Relaxed surfaces of Y5Si4 (Pnma)

Miller indices refer to the conventional cell with roughly a = 7.3 Å, b = 14.3 Å, c = 7.5 Å. A slab's termination, or an adsorbate's site, needn't be the most stable one. Unless it was free, the lattice is the bulk crystal's, which may come from another functional.

A (100) slab (32 Si and 40 Y atoms), relaxed in LDA:
72
Lattice="7.5602 0 0 0 14.3298 0 0 0 30.2127" pbc="T T F"
Si 0.422 3.582 7.742
Y 6.034 1.507 8.286
Y 6.034 5.658 8.286
Y 3.597 10.747 8.774
Y 2.377 1.765 9.014
Y 2.377 5.4 9.014
Si 4.103 7.617 9.049
Si 4.103 13.878 9.049
Si 4.655 3.582 9.645
Si 1.04 10.747 9.854
Y 6.303 8.953 10.062
Y 6.303 12.542 10.062
Si 0.175 0.651 10.47
Y 7.5 3.582 10.453
Si 0.175 6.514 10.47
Y 2.419 8.57 11.227
Y 2.419 12.925 11.227
Si 2.908 3.582 11.273
Si 4.571 10.747 11.515
Y 5.089 1.367 11.665
Y 5.089 5.798 11.665
Si 7.33 7.735 12.524
Y 0.058 10.747 12.496
Si 7.33 13.76 12.524
Y 1.334 1.757 12.839
Y 1.334 5.408 12.839
Si 6.593 3.582 13.211
Si 2.812 10.747 13.374
Y 5.115 8.935 13.75
Y 5.115 12.559 13.75
Si 3.556 0.587 14.05
Y 3.86 3.582 14.021
Si 3.556 6.578 14.05
Y 1.394 8.573 14.891
Y 1.394 12.922 14.891
Si 0.767 3.582 14.986
Si 6.793 10.747 15.227
Y 6.167 1.408 15.322
Y 6.167 5.757 15.322
Si 4.004 7.752 16.163
Y 3.7 10.747 16.192
Si 4.004 13.743 16.163
Y 2.445 1.77 16.462
Y 2.445 5.394 16.462
Si 4.748 3.582 16.839
Si 0.967 10.747 17.002
Y 6.226 8.922 17.373
Y 6.226 12.573 17.373
Si 0.23 0.57 17.688
Y 7.502 3.582 17.717
Si 0.23 6.595 17.688
Y 2.471 8.532 18.548
Y 2.471 12.962 18.548
Si 2.989 3.582 18.698
Si 4.652 10.747 18.94
Y 5.141 1.405 18.986
Y 5.141 5.76 18.986
Si 7.385 7.816 19.743
Si 7.385 13.679 19.743
Y 0.06 10.747 19.76
Y 1.257 1.788 20.151
Y 1.257 5.377 20.151
Si 6.521 3.582 20.358
Si 2.905 10.747 20.567
Si 3.457 0.452 21.163
Si 3.457 6.713 21.163
Y 5.183 8.93 21.199
Y 5.183 12.565 21.199
Y 3.964 3.582 21.438
Y 1.526 8.672 21.927
Y 1.526 12.823 21.927
Si 7.138 10.747 22.471

A (010) slab (16 Si and 20 Y atoms), relaxed in LDA:
36
Lattice="7.3015 0 0 0 7.5602 0 0 0 28.4779" pbc="T T F"
Si 4.691 0.003 7.799
Si 1.04 3.778 7.799
Y 7.055 1.367 8.591
Y 3.405 2.413 8.591
Y 6.011 5.158 8.638
Y 2.361 6.183 8.638
Y 4.728 0.042 10.636
Y 1.078 3.738 10.636
Si 3.853 4.619 10.607
Si 0.203 6.721 10.607
Si 1.918 0.915 10.676
Si 5.569 2.865 10.676
Y 5.981 5.147 12.48
Y 2.33 6.194 12.48
Y 7.104 1.377 12.805
Y 3.453 2.403 12.805
Si 1.081 3.997 13.675
Si 4.732 7.343 13.675
Si 2.569 0.217 14.803
Si 6.22 3.563 14.803
Y 3.849 5.157 15.673
Y 0.198 6.183 15.673
Y 4.971 1.366 15.998
Y 1.321 2.414 15.998
Y 6.224 3.822 17.842
Si 1.733 4.695 17.802
Si 5.384 6.645 17.802
Y 2.573 7.518 17.842
Si 7.099 0.839 17.871
Si 3.448 2.941 17.871
Y 4.941 1.378 19.84
Y 1.29 2.403 19.84
Y 3.897 5.147 19.887
Y 0.246 6.193 19.887
Si 6.262 3.783 20.679
Si 2.611 7.558 20.679

A (101) slab (32 Si and 40 Y atoms), relaxed in LDA:
72
Lattice="10.5104 0 0 0 14.3298 0 0 0 26.6578" pbc="T T F"
Si 4.686 10.747 7.827
Y 2.605 9.048 8.707
Y 2.605 12.446 8.707
Si 0.293 10.747 8.832
Y 6.323 8.698 9.049
Y 6.323 12.796 9.049
Si 8.404 10.747 9.051
Y 0.581 1.267 9.486
Y 0.581 5.897 9.486
Y 3.193 3.582 9.676
Y 8.486 3.582 9.731
Si 8.3 0.66 9.886
Si 8.3 6.505 9.886
Si 3.367 0.586 9.965
Si 3.367 6.579 9.965
Si 4.501 10.747 10.233
Y 9.707 8.87 10.724
Y 9.707 12.624 10.724
Y 5.84 1.743 10.752
Y 5.84 5.422 10.752
Si 0.576 3.582 11.191
Si 1.765 7.859 11.274
Si 1.765 13.636 11.274
Y 1.911 10.747 11.534
Y 7.043 10.747 11.544
Si 7.201 7.681 11.748
Si 7.201 13.814 11.748
Y 4.428 8.539 12.268
Y 4.428 12.956 12.268
Y 9.263 1.508 12.536
Y 2.517 1.76 12.49
Si 7.226 3.582 12.534
Y 2.517 5.405 12.49
Y 9.263 5.657 12.536
Si 4.718 3.582 12.564
Si 9.882 10.747 12.945
Si 0.629 3.582 13.713
Y 1.248 8.673 14.121
Si 3.285 10.747 14.124
Si 5.793 10.747 14.094
Y 1.248 12.822 14.121
Y 7.993 8.924 14.168
Y 7.993 12.57 14.168
Y 6.082 1.374 14.39
Y 6.082 5.791 14.39
Si 3.309 0.516 14.909
Si 3.309 6.649 14.909
Y 3.467 3.582 15.114
Y 8.6 3.582 15.124
Si 8.745 0.694 15.383
Si 8.745 6.471 15.383
Si 9.935 10.747 15.467
Y 0.803 1.705 15.934
Y 0.803 5.459 15.934
Y 4.67 8.908 15.906
Y 4.67 12.586 15.906
Si 6.01 3.582 16.425
Si 7.143 7.751 16.693
Si 7.143 13.743 16.693
Si 2.21 7.825 16.772
Si 2.21 13.67 16.772
Y 2.024 10.747 16.927
Y 7.318 10.747 16.981
Y 9.929 8.432 17.172
Y 9.929 13.062 17.172
Y 4.187 1.534 17.609
Si 2.106 3.582 17.607
Y 4.187 5.631 17.609
Si 10.218 3.582 17.825
Y 7.905 1.884 17.95
Y 7.905 5.281 17.95
Si 5.824 3.582 18.831

A (121) slab (48 Si and 60 Y atoms), relaxed in LDA:
108
Lattice="10.5104 0 0 -0.3658 17.7673 0 0 0 29.1624" pbc="T T F"
Y 8.315 11.062 7.614
Y 0.355 13.087 8.587
Y 2.223 8.146 8.727
Si 0.216 10.26 8.747
Y 9.05 7.877 8.758
Y 6.995 1.551 9.008
Si 7.936 13.389 9.154
Y 5.42 11.969 9.302
Y 3.976 3.103 9.443
Si 3.118 13.619 9.545
Si 6.945 9.511 9.749
Y 5.826 15.671 9.847
Y 2.133 16.257 9.796
Si 4.648 0.39 9.92
Si 4.512 9.365 9.871
Si 2.929 5.668 10.088
Y 5.653 6.631 10.129
Si 8.317 5.388 10.152
Si 6.457 3.819 10.608
Y 2.303 11.045 10.715
Si 0.366 8.854 10.776
Si -0.143 17.644 10.873
Si 7.898 17.623 10.907
Y 8.942 11.238 10.987
Y 9.496 2.642 11.059
Si 1.757 3.717 11.089
Si 1.336 13.735 11.19
Y 9.272 14.988 11.191
Y 0.345 6.057 11.324
Si 6.801 13.365 11.39
Y 8.299 7.991 11.85
Y 2.505 1.225 11.935
Y 3.089 7.993 11.879
Si 4.071 16.734 12
Y 6.174 1.468 12.341
Y 4.043 13.764 12.415
Y 5.738 10.207 12.521
Y 3.96 4.726 12.73
Y 7.591 4.969 12.939
Si 5.684 7.232 12.999
Y 6.627 15.965 13.038
Y 1.491 15.978 13.075
Y 9.696 0.134 13.522
Si 2.923 10.53 13.478
Y 0.448 9 13.607
Si 8.502 10.315 13.753
Y 0.827 12.658 13.94
Si 1.823 6.418 14.012
Si 9.857 6.383 14.035
Y 7.568 12.964 14.047
Si 9.492 15.083 14.131
Si 8.379 2.571 14.151
Y 0.682 3.595 14.155
Si 3.415 2.366 14.433
Si 1.657 0.739 14.729
Si 7.204 0.534 15.011
Si 5.725 5.789 15.031
Y 4.025 17.277 15.008
Y 7.649 7.908 15.116
Si 5.36 14.489 15.127
Y 3.88 8.214 15.222
Si 2.883 14.454 15.151
Si 6.715 10.557 15.41
Y 5.887 2.971 15.641
Y 4.258 11.873 15.555
Si 1.783 10.343 15.684
Y 3.215 4.894 16.087
Y 8.59 4.907 16.125
Si 9.532 13.641 16.163
Y 7.626 15.903 16.224
Y 0.746 16.147 16.433
Y 9.479 10.665 16.641
Y 0.664 7.109 16.747
Y 9.408 1.637 16.822
Y 2.568 1.88 17.228
Si 0.636 4.138 17.163
Y 1.618 12.88 17.283
Y 6.918 12.881 17.313
Si 8.416 7.507 17.773
Y 4.362 14.815 17.838
Y 5.945 5.884 17.972
Si 3.371 7.138 17.972
Y 6.086 0.463 18.103
Si 2.95 17.156 18.074
Y 6.275 9.635 18.176
Si 4.85 3.229 18.289
Si 7.319 3.25 18.255
Y 2.403 9.828 18.447
Si 4.34 12.018 18.387
Si 8.76 17.053 18.554
Y 9.564 14.241 19.033
Si 6.9 15.484 19.01
Si 1.778 15.204 19.074
Si 0.425 2.715 19.243
Y 9.391 5.201 19.315
Si 0.195 11.507 19.292
Y 2.573 4.615 19.366
Si 8.272 11.362 19.414
Si 1.589 7.253 19.617
Y 1.096 0.002 19.72
Y 9.797 8.903 19.86
Si 7.281 7.483 20.008
Y 8.587 1.554 20.155
Si 4.491 10.612 20.415
Y 2.483 12.726 20.435
Y 6.167 12.996 20.405
Y 4.351 7.786 20.576
Y 6.902 9.81 21.548
